Relaxed structures from a DFT study of Zr on Si's site at the extrinsic stacking fault on (111) in Si (Fd-3m)

They can include metastable forms, forms that only their symmetry keeps from distorting, and reference structures, such as a clean host or a free molecule. Many lattices were held, and may come from another functional. Learned potentials proposed many of the starting structures, and made any amorphous part.

A periodic cell with the fault and a point defect at one site (239 Si and 1 Zr atoms), relaxed in r2SCAN:
240
Lattice="11.54 -6.6626 0 0 13.3252 0 0 0 31.4439" pbc="T T T"
Si 9.614 -3.332 2.332
Si 0.002 0.001 2.325
Si 3.845 -0.001 2.334
Si 7.688 0.001 2.324
Si 11.537 -0.001 2.332
Si 1.922 3.33 2.334
Si 5.768 3.33 2.334
Si 9.616 3.33 2.332
Si 3.845 6.657 2.325
Si 7.692 6.662 2.332
Si 1.921 9.992 2.332
Si 5.768 9.992 2.332
Si 11.538 -4.443 3.114
Si 5.769 -1.112 3.114
Si 9.609 -1.108 3.106
Si 3.845 2.22 3.12
Si 7.692 2.219 3.114
Si 11.538 2.22 3.117
Si 1.922 5.551 3.114
Si 5.768 5.551 3.114
Si 9.621 5.554 3.106
Si 3.845 8.875 3.106
Si 7.692 8.882 3.117
Si 1.921 12.213 3.114
Si 11.537 -4.442 5.467
Si 5.768 -1.113 5.467
Si 9.603 -1.105 5.456
Si 3.845 2.22 5.476
Si 7.693 2.221 5.467
Si 11.538 2.22 5.472
Si 1.92 5.551 5.467
Si 5.77 5.551 5.467
Si 9.627 5.558 5.456
Si 3.845 8.869 5.456
Si 7.692 8.882 5.472
Si 1.922 12.212 5.468
Si 11.524 -2.213 6.228
Si 7.707 4.449 6.228
Si 3.845 11.086 6.228
Si 9.616 -5.552 6.255
Si 7.69 -2.221 6.255
Si 1.92 1.108 6.256
Si 5.771 1.108 6.256
Si 9.614 1.11 6.255
Si 3.845 4.443 6.256
Si 1.922 7.77 6.255
Si 5.769 7.77 6.255
Si 0 11.104 6.255
Si 7.691 -2.223 8.611
Si 11.517 -2.21 8.573
Si 1.916 1.106 8.611
Si 5.774 1.106 8.611
Si 9.615 1.11 8.611
Si 3.845 4.447 8.611
Si 7.713 4.452 8.573
Si 1.921 7.771 8.611
Si 5.769 7.772 8.611
Si 9.615 7.772 8.611
Si -0.001 11.102 8.612
Si 3.845 11.079 8.573
Si 3.845 -0.034 9.346
Si 1.894 3.346 9.345
Si 5.797 3.346 9.345
Si 9.614 -3.332 9.396
Si 7.695 -0.003 9.4
Si 11.537 -0.001 9.396
Si 9.616 3.331 9.396
Si 3.845 6.665 9.4
Si 7.693 6.662 9.396
Si 11.536 6.66 9.4
Si 1.922 9.991 9.396
Si 5.768 9.991 9.396
Si 3.845 -0.223 11.671
Si 1.727 3.442 11.669
Si 5.962 3.442 11.669
Si 9.585 -3.327 11.754
Si 7.694 -0.003 11.755
Si 11.518 0.023 11.753
Si 9.645 3.335 11.754
Si 3.845 6.664 11.755
Si 7.711 6.685 11.753
Si 11.536 6.659 11.755
Si 1.912 9.964 11.754
Si 5.779 9.963 11.753
Si 11.486 -4.445 12.549
Si 5.795 -1.157 12.549
Si 9.615 -1.112 12.546
Si 7.744 2.218 12.549
Si 11.539 2.219 12.549
Si 1.896 5.597 12.549
Si 5.794 5.596 12.549
Si 9.614 5.55 12.546
Si 3.845 8.882 12.546
Si 7.691 8.883 12.549
Si 1.895 12.169 12.549
Zr 3.844 2.222 12.579
Si 11.534 -4.44 14.925
Si 5.768 -1.118 14.925
Si 9.615 -1.112 14.921
Si 7.696 2.223 14.925
Si 11.538 2.219 14.923
Si 1.917 5.553 14.925
Si 5.774 5.553 14.925
Si 9.615 5.55 14.92
Si 3.845 8.882 14.921
Si 7.692 8.882 14.923
Si 1.922 12.208 14.925
Si 3.845 2.219 15.168
Si 9.612 -3.331 15.715
Si 7.693 -0.002 15.708
Si 11.535 -0.001 15.715
Si 9.618 3.332 15.715
Si 3.845 6.662 15.708
Si 7.695 6.662 15.715
Si 11.537 6.66 15.709
Si 1.922 9.989 15.715
Si 5.768 9.989 15.715
Si 3.845 -0.041 15.757
Si 1.888 3.35 15.758
Si 5.802 3.349 15.758
Si 9.613 -3.33 18.068
Si 3.845 -0.03 18.099
Si 7.692 -0.001 18.063
Si 11.535 -0.001 18.068
Si 1.898 3.344 18.099
Si 5.793 3.344 18.099
Si 9.618 3.333 18.068
Si 3.845 6.66 18.063
Si 7.696 6.662 18.068
Si 1.923 9.989 18.068
Si 5.768 9.989 18.068
Si -0.001 13.324 18.063
Si 9.617 -5.551 18.852
Si 7.689 -2.223 18.852
Si 11.521 -2.212 18.879
Si 1.921 1.108 18.853
Si 5.77 1.108 18.853
Si 9.614 1.111 18.852
Si 3.845 4.441 18.854
Si 7.71 4.45 18.879
Si 1.92 7.769 18.852
Si 5.77 7.769 18.852
Si 0.002 11.103 18.852
Si 3.845 11.082 18.879
Si 9.616 -5.552 21.227
Si 7.69 -2.222 21.226
Si 11.53 -2.218 21.244
Si 1.921 1.108 21.227
Si 5.77 1.108 21.227
Si 9.614 1.11 21.226
Si 3.845 4.442 21.227
Si 7.7 4.445 21.244
Si 1.921 7.77 21.227
Si 5.769 7.77 21.226
Si 0 11.103 21.226
Si 3.845 11.093 21.244
Si 9.61 -3.334 22.02
Si 3.845 -0.003 22.014
Si 7.692 -0.002 22.015
Si 11.537 0.003 22.02
Si 1.92 3.331 22.014
Si 5.77 3.331 22.013
Si 9.621 3.329 22.02
Si 3.845 6.661 22.015
Si 7.694 6.666 22.02
Si 11.538 6.661 22.015
Si 1.919 9.988 22.02
Si 5.772 9.988 22.02
Si 9.612 -3.334 24.371
Si 3.845 -0.002 24.365
Si 7.692 -0.002 24.367
Si 11.538 0.001 24.371
Si 1.921 3.33 24.365
Si 5.768 3.33 24.365
Si 9.617 3.329 24.371
Si 3.845 6.661 24.367
Si 7.692 6.664 24.371
Si 11.538 6.661 24.367
Si 1.919 9.991 24.371
Si 5.77 9.991 24.371
Si 11.538 -4.443 25.149
Si 5.768 -1.112 25.149
Si 3.845 2.219 25.147
Si 7.692 2.219 25.149
Si 1.922 5.55 25.149
Si 5.768 5.55 25.149
Si 1.922 12.213 25.149
Si 9.615 -1.112 25.15
Si 11.538 2.219 25.156
Si 9.615 5.551 25.15
Si 3.845 8.882 25.15
Si 7.692 8.882 25.156
Si 11.538 -4.443 27.502
Si 5.768 -1.112 27.502
Si 9.615 -1.112 27.503
Si 3.845 2.219 27.499
Si 7.691 2.219 27.502
Si 11.538 2.219 27.507
Si 1.921 5.55 27.502
Si 5.768 5.55 27.502
Si 9.614 5.55 27.503
Si 3.845 8.882 27.503
Si 7.691 8.882 27.507
Si 1.921 12.213 27.502
Si 7.691 -2.222 28.286
Si 11.538 -2.223 28.286
Si 1.922 1.109 28.284
Si 5.767 1.11 28.284
Si 9.614 1.109 28.286
Si 3.845 4.439 28.284
Si 7.691 4.44 28.286
Si 11.538 4.441 28.286
Si 1.922 7.771 28.286
Si 5.768 7.771 28.286
Si 9.615 7.771 28.286
Si 3.845 11.103 28.286
Si 7.691 -2.222 30.639
Si 11.538 -2.222 30.64
Si 1.923 1.11 30.637
Si 5.766 1.11 30.637
Si 9.614 1.109 30.639
Si 3.845 4.438 30.637
Si 7.691 4.44 30.64
Si 11.538 4.44 30.639
Si 1.921 7.771 30.639
Si 5.768 7.771 30.639
Si 9.615 7.772 30.639
Si 3.845 11.103 30.64
Si 9.614 -3.333 31.422
Si 0 0 31.418
Si 3.845 -0.001 31.423
Si 7.689 0 31.417
Si 11.538 -0.001 31.422
Si 1.922 3.33 31.423
Si 5.768 3.33 31.423
Si 9.615 3.33 31.422
Si 3.845 6.659 31.418
Si 7.692 6.662 31.422
Si 1.921 9.992 31.422
Si 5.768 9.992 31.422

A periodic cell with the fault and a point defect at one site (239 Si and 1 Zr atoms), relaxed in r2SCAN:
240
Lattice="11.54 -6.6626 0 0 13.3252 0 0 0 31.4439" pbc="T T T"
Si 9.597 -3.342 2.332
Si 3.829 -0.01 2.332
Si 7.675 -0.011 2.337
Si 11.522 -0.025 2.32
Si 1.906 3.321 2.332
Si 5.752 3.32 2.337
Si 9.595 3.317 2.334
Si 3.829 6.652 2.337
Si 7.671 6.651 2.334
Si 11.521 6.651 2.336
Si 1.905 9.981 2.332
Si 5.74 9.99 2.32
Si 11.523 -4.452 3.116
Si 5.75 -1.12 3.119
Si 9.598 -1.124 3.119
Si 3.827 2.209 3.117
Si 7.672 2.208 3.126
Si 11.521 2.192 3.092
Si 1.906 5.539 3.119
Si 5.749 5.539 3.126
Si 9.595 5.539 3.116
Si 3.827 8.873 3.119
Si 7.659 8.88 3.092
Si 1.907 12.204 3.116
Si 11.516 2.174 5.436
Si 7.642 8.885 5.436
Si 11.509 -4.45 5.47
Si 5.746 -1.12 5.476
Si 9.593 -1.125 5.475
Si 3.821 2.205 5.473
Si 7.667 2.206 5.483
Si 1.903 5.535 5.476
Si 5.744 5.536 5.483
Si 9.59 5.536 5.469
Si 3.822 8.869 5.475
Si 1.901 12.191 5.47
Si 1.893 1.092 6.247
Si 11.517 4.385 6.199
Si 9.557 7.781 6.199
Si 7.667 -2.232 6.257
Si 11.518 -2.232 6.262
Si 5.739 1.096 6.27
Si 9.593 1.094 6.259
Si 3.819 4.421 6.27
Si 7.67 4.427 6.265
Si 1.901 7.755 6.257
Si 5.744 7.76 6.259
Si 3.826 11.09 6.262
Si 11.515 4.34 8.532
Si 9.517 7.801 8.532
Si 7.668 -2.229 8.616
Si 11.516 -2.228 8.619
Si 1.86 1.073 8.603
Si 5.729 1.101 8.63
Si 9.588 1.094 8.617
Si 3.819 4.41 8.63
Si 7.678 4.432 8.62
Si 1.904 7.754 8.616
Si 5.742 7.755 8.617
Si 3.829 11.086 8.619
Si 11.377 6.568 9.139
Si 9.596 -3.333 9.399
Si 3.799 -0.025 9.424
Si 7.663 -0.007 9.404
Si 11.518 -0.008 9.408
Si 1.879 3.301 9.424
Si 5.753 3.321 9.411
Si 9.596 3.309 9.409
Si 3.826 6.639 9.404
Si 7.665 6.655 9.409
Si 1.912 9.976 9.399
Si 5.753 9.978 9.408
Zr 0.725 0.418 11.468
Si 5.775 -3.327 11.762
Si 9.544 -3.249 11.754
Si 3.85 -0.038 11.796
Si 7.701 0.07 11.757
Si 5.767 3.329 11.764
Si 1.893 3.352 11.796
Si 9.666 3.442 11.762
Si 3.912 6.633 11.757
Si 7.815 6.649 11.762
Si 0.007 6.663 11.762
Si 1.959 9.889 11.754
Si 9.925 5.73 12.419
Si 9.594 -1.053 12.549
Si 11.533 2.22 12.547
Si 7.728 2.291 12.538
Si 5.849 5.546 12.538
Si 3.885 8.834 12.549
Si 7.69 8.877 12.547
Si 5.809 -1.096 12.556
Si 3.828 2.209 12.569
Si 1.956 5.577 12.556
Si 11.421 -4.191 12.73
Si 2.082 11.985 12.73
Si 9.678 5.587 14.816
Si 7.709 -4.435 14.923
Si 5.797 -1.098 14.93
Si 9.631 -1.096 14.925
Si 3.856 2.226 14.945
Si 7.719 2.246 14.913
Si 1.949 5.569 14.93
Si 5.805 5.561 14.913
Si 0.014 8.893 14.923
Si 3.867 8.888 14.925
Si 1.973 -1.125 15.039
Si 0.013 2.27 15.039
Si 5.789 -3.322 15.712
Si 0.019 0.01 15.725
Si 7.717 0.024 15.71
Si 5.79 3.342 15.708
Si 9.642 3.378 15.68
Si 0.018 6.673 15.712
Si 3.88 6.67 15.71
Si 7.747 6.66 15.68
Si 9.605 -3.304 15.752
Si 3.891 0.012 15.752
Si 1.956 3.363 15.752
Si 1.942 9.97 15.752
Si 9.635 3.353 18.04
Si 7.722 6.667 18.04
Si 5.785 -3.322 18.065
Si 9.615 -3.315 18.093
Si 0.019 0.011 18.074
Si 3.875 0.011 18.094
Si 7.711 0.016 18.064
Si 1.948 3.35 18.094
Si 5.787 3.341 18.063
Si 0.016 6.67 18.065
Si 3.87 6.669 18.064
Si 1.937 9.983 18.093
Si 9.635 1.131 18.84
Si 7.712 4.452 18.843
Si 5.797 7.778 18.84
Si 9.631 -5.545 18.855
Si 3.861 -2.218 18.86
Si 7.696 -2.202 18.866
Si 1.942 1.121 18.861
Si 5.795 1.126 18.866
Si 0.01 4.452 18.86
Si 3.873 4.455 18.866
Si 1.942 7.765 18.866
Si 0.013 11.112 18.855
Si 9.623 -5.548 21.227
Si 3.855 -2.219 21.232
Si 7.696 -2.211 21.235
Si 1.933 1.116 21.232
Si 5.783 1.118 21.236
Si 9.627 1.119 21.218
Si 0.007 4.448 21.232
Si 3.86 4.448 21.236
Si 7.704 4.447 21.219
Si 1.934 7.77 21.235
Si 5.783 7.777 21.218
Si 0.007 11.107 21.227
Si 5.777 -3.33 22.016
Si 9.621 -3.327 22.014
Si 0.007 0.004 22.013
Si 3.857 0.004 22.016
Si 7.706 0.009 22.018
Si 1.932 3.337 22.016
Si 5.783 3.338 22.019
Si 9.623 3.336 22.013
Si 0.005 6.668 22.016
Si 3.861 6.668 22.018
Si 7.701 6.665 22.013
Si 1.93 9.995 22.014
Si 5.771 -3.333 24.368
Si 9.617 -3.331 24.366
Si 0 0 24.364
Si 3.849 0 24.368
Si 7.697 0.003 24.368
Si 1.925 3.333 24.368
Si 5.773 3.333 24.37
Si 9.617 3.332 24.366
Si 0 6.664 24.368
Si 3.851 6.664 24.368
Si 7.694 6.662 24.366
Si 1.924 9.994 24.366
Si 1.923 -1.11 25.147
Si 5.772 -1.11 25.147
Si 0 2.22 25.147
Si 3.848 2.221 25.149
Si 1.925 5.554 25.148
Si 9.617 5.552 25.149
Si 7.694 -4.443 25.15
Si 9.617 -1.111 25.151
Si 7.695 2.222 25.152
Si 5.772 5.553 25.152
Si 0 8.884 25.15
Si 3.847 8.884 25.151
Si 11.534 -4.447 27.5
Si 5.765 -1.114 27.501
Si 9.611 -1.115 27.503
Si 3.841 2.217 27.503
Si 7.688 2.217 27.504
Si 11.534 2.218 27.504
Si 1.918 5.549 27.501
Si 5.765 5.549 27.504
Si 9.61 5.548 27.503
Si 3.841 8.88 27.503
Si 7.688 8.879 27.504
Si 1.916 12.212 27.5
Si 7.687 -2.225 28.286
Si 11.535 -2.227 28.281
Si 1.917 1.106 28.285
Si 5.764 1.106 28.287
Si 9.61 1.106 28.287
Si 3.841 4.438 28.286
Si 7.687 4.438 28.287
Si 11.533 4.438 28.287
Si 1.917 7.769 28.286
Si 5.763 7.769 28.287
Si 9.61 7.768 28.287
Si 3.839 11.102 28.281
Si 7.681 -2.228 30.64
Si 11.528 -2.233 30.632
Si 1.911 1.103 30.64
Si 5.758 1.103 30.641
Si 9.604 1.101 30.64
Si 3.835 4.435 30.641
Si 7.68 4.434 30.64
Si 11.526 4.434 30.642
Si 1.911 7.765 30.64
Si 5.756 7.766 30.64
Si 9.603 7.764 30.642
Si 3.831 11.1 30.632
Si 9.604 -3.339 31.422
Si 3.834 -0.007 31.422
Si 7.681 -0.008 31.426
Si 11.528 -0.015 31.414
Si 1.911 3.323 31.422
Si 5.757 3.323 31.426
Si 9.601 3.322 31.424
Si 3.834 6.655 31.426
Si 7.678 6.653 31.424
Si 11.527 6.655 31.426
Si 1.911 9.986 31.422
Si 5.751 9.99 31.414

A periodic cell with the fault and a point defect at one site (239 Si and 1 Zr atoms), relaxed in r2SCAN:
240
Lattice="11.54 -6.6626 0 0 13.3252 0 0 0 31.4439" pbc="T T T"
Si 9.62 -3.339 2.347
Si 3.841 -0.004 2.347
Si 7.693 -0.003 2.34
Si 1.92 3.324 2.347
Si 5.762 3.324 2.35
Si 9.618 3.333 2.346
Si 3.846 6.659 2.34
Si 7.698 6.658 2.346
Si 1.921 9.996 2.347
Si 5.778 9.986 2.349
Si 0 13.322 2.346
Si 0 6.668 2.35
Si 5.769 -1.114 3.123
Si 9.617 -1.115 3.123
Si 0 2.213 3.142
Si 3.837 2.212 3.146
Si 7.694 2.219 3.122
Si 1.922 5.548 3.123
Si 5.771 5.549 3.122
Si 9.621 5.551 3.142
Si 0 8.892 3.145
Si 3.846 8.882 3.122
Si 7.703 8.874 3.145
Si 1.919 12.214 3.142
Si 5.767 -1.114 5.476
Si 9.619 -1.116 5.476
Si 0 2.205 5.504
Si 3.824 2.205 5.509
Si 7.694 2.221 5.475
Si 1.921 5.546 5.476
Si 5.773 5.549 5.475
Si 9.627 5.555 5.503
Si 0 8.905 5.508
Si 3.845 8.883 5.475
Si 7.715 8.868 5.508
Si 1.913 12.217 5.503
Si 7.691 -2.224 6.254
Si 1.903 1.095 6.339
Si 5.771 1.11 6.254
Si 9.618 1.106 6.254
Si 0 4.434 6.264
Si 3.849 4.438 6.254
Si 7.696 4.441 6.264
Si 1.922 7.768 6.254
Si 5.769 7.772 6.254
Si 9.637 7.758 6.339
Si 0 11.124 6.339
Si 3.843 11.103 6.264
Si 7.691 -2.223 8.604
Si 5.771 1.108 8.604
Si 9.616 1.105 8.604
Si 0 4.439 8.619
Si 3.848 4.439 8.604
Si 7.693 4.438 8.619
Si 1.923 7.768 8.604
Si 5.768 7.771 8.604
Si 3.847 11.101 8.619
Si 1.845 1.062 8.72
Si 9.694 7.725 8.72
Si 0 11.19 8.719
Si 9.609 -3.339 9.381
Si 3.846 0.005 9.381
Si 7.693 -0.003 9.389
Si 1.93 3.324 9.381
Si 5.768 3.327 9.391
Si 9.624 3.324 9.381
Si 0 6.662 9.391
Si 3.847 6.659 9.389
Si 7.694 6.667 9.381
Si 1.916 9.987 9.381
Si 5.772 9.99 9.391
Si 0 13.322 9.827
Si 9.545 -3.245 11.723
Si 3.959 0.015 11.723
Si 7.692 -0.003 11.739
Si 9.576 3.223 11.723
Si 5.77 3.328 11.744
Si 1.995 3.417 11.723
Si -0.001 6.661 11.744
Si 3.846 6.659 11.739
Si 7.581 6.677 11.723
Si 1.965 9.885 11.723
Si 5.77 9.99 11.744
Si 5.822 -1.127 12.542
Si 9.601 -1.06 12.543
Si 3.852 2.222 12.539
Si 7.656 2.179 12.542
Si 0 2.538 12.485
Si 9.339 5.389 12.488
Si 5.717 5.536 12.542
Si 1.938 5.602 12.542
Si 3.885 8.84 12.542
Si 0.001 8.874 12.54
Si 7.688 8.884 12.54
Si 2.2 12.052 12.486
Zr 0 13.322 12.774
Si 0 2.289 14.848
Si 9.556 5.515 14.849
Si 1.984 12.177 14.849
Si 5.777 -1.111 14.91
Si 9.612 -1.107 14.91
Si 3.856 2.224 14.907
Si 7.691 2.213 14.91
Si 1.928 5.556 14.91
Si 5.764 5.551 14.91
Si 0 8.871 14.908
Si 3.849 8.875 14.91
Si 7.684 8.887 14.908
Si 0 13.324 15.611
Si 9.605 -3.332 15.693
Si 3.853 0.007 15.693
Si 7.693 -0.002 15.709
Si 1.934 3.331 15.693
Si 5.775 3.332 15.703
Si 9.621 3.318 15.694
Si 0 6.653 15.703
Si 3.847 6.66 15.709
Si 7.687 6.669 15.693
Si 1.919 9.981 15.693
Si 5.764 9.995 15.703
Si 9.616 -3.329 18.044
Si 3.851 -0.002 18.044
Si 1.925 3.333 18.044
Si 9.615 3.327 18.045
Si 7.69 6.661 18.044
Si 1.926 9.99 18.044
Si 0 13.323 18.001
Si 5.77 -3.332 18.053
Si 7.693 -0.001 18.058
Si 5.77 3.331 18.053
Si 0 6.661 18.053
Si 3.847 6.662 18.057
Si 3.846 -2.222 18.837
Si 7.693 -2.222 18.841
Si 1.923 1.108 18.816
Si 5.77 1.111 18.842
Si 9.617 1.108 18.842
Si 0 4.439 18.836
Si 3.847 4.44 18.841
Si 7.694 4.441 18.836
Si 1.923 7.771 18.842
Si 5.77 7.773 18.842
Si 9.618 7.771 18.816
Si 0 11.103 18.816
Si 9.623 -5.557 21.199
Si 3.847 -2.222 21.212
Si 7.694 -2.222 21.215
Si 1.918 1.106 21.199
Si 5.769 1.11 21.215
Si 9.617 1.11 21.216
Si 0 4.441 21.211
Si 3.846 4.44 21.215
Si 7.694 4.441 21.211
Si 1.923 7.773 21.215
Si 5.771 7.772 21.215
Si 0 11.11 21.2
Si 5.771 -3.332 22.004
Si 9.618 -3.336 21.998
Si 0.001 -0.001 22.001
Si 3.844 0 21.998
Si 7.693 -0.001 22.005
Si 1.923 3.327 21.997
Si 5.77 3.331 22.004
Si 9.619 3.333 21.998
Si 0 6.661 22.004
Si 3.847 6.662 22.005
Si 7.698 6.663 21.998
Si 1.922 9.996 21.998
Si 9.617 -3.335 24.354
Si 0.001 -0.001 24.358
Si 3.844 -0.001 24.355
Si 7.693 -0.002 24.359
Si 1.923 3.328 24.354
Si 5.771 3.33 24.358
Si 9.619 3.331 24.355
Si 0 6.66 24.359
Si 3.847 6.661 24.359
Si 7.696 6.662 24.355
Si 1.922 9.994 24.355
Si 5.77 9.993 24.358
Si 7.694 -4.443 25.142
Si 5.769 -1.111 25.143
Si 9.617 -1.113 25.143
Si 0 2.22 25.144
Si 3.847 2.22 25.142
Si 7.695 2.22 25.143
Si 1.924 5.549 25.143
Si 5.772 5.552 25.142
Si 9.617 5.551 25.144
Si 0 8.882 25.143
Si 3.846 8.883 25.143
Si 1.924 12.213 25.144
Si 5.769 -1.113 27.501
Si 9.617 -1.114 27.501
Si 0 2.22 27.501
Si 3.846 2.218 27.5
Si 7.694 2.219 27.501
Si 1.923 5.549 27.501
Si 5.771 5.55 27.5
Si 9.616 5.55 27.501
Si 0 8.882 27.5
Si 3.846 8.881 27.501
Si 7.694 8.881 27.5
Si 1.924 12.212 27.502
Si 7.693 -2.224 28.287
Si 1.923 1.108 28.287
Si 5.77 1.108 28.287
Si 9.617 1.108 28.287
Si 0 4.441 28.291
Si 3.847 4.439 28.287
Si 7.693 4.439 28.29
Si 1.923 7.771 28.287
Si 5.771 7.771 28.286
Si 9.617 7.771 28.286
Si 0 11.103 28.287
Si 3.847 11.101 28.29
Si 7.695 -2.225 30.644
Si 1.923 1.107 30.643
Si 5.768 1.107 30.644
Si 9.617 1.109 30.645
Si 0 4.441 30.65
Si 3.845 4.437 30.644
Si 7.692 4.438 30.649
Si 1.923 7.772 30.645
Si 5.772 7.769 30.644
Si 9.618 7.77 30.643
Si 0 11.103 30.643
Si 3.848 11.101 30.649
Si 9.618 -3.336 31.433
Si 3.845 -0.003 31.433
Si 7.694 -0.003 31.428
Si 1.923 3.327 31.433
Si 5.767 3.326 31.435
Si 9.618 3.331 31.433
Si 0 6.664 31.436
Si 3.847 6.66 31.428
Si 7.696 6.66 31.433
Si 1.922 9.993 31.433
Si 5.774 9.989 31.435
Si 0 13.323 31.432
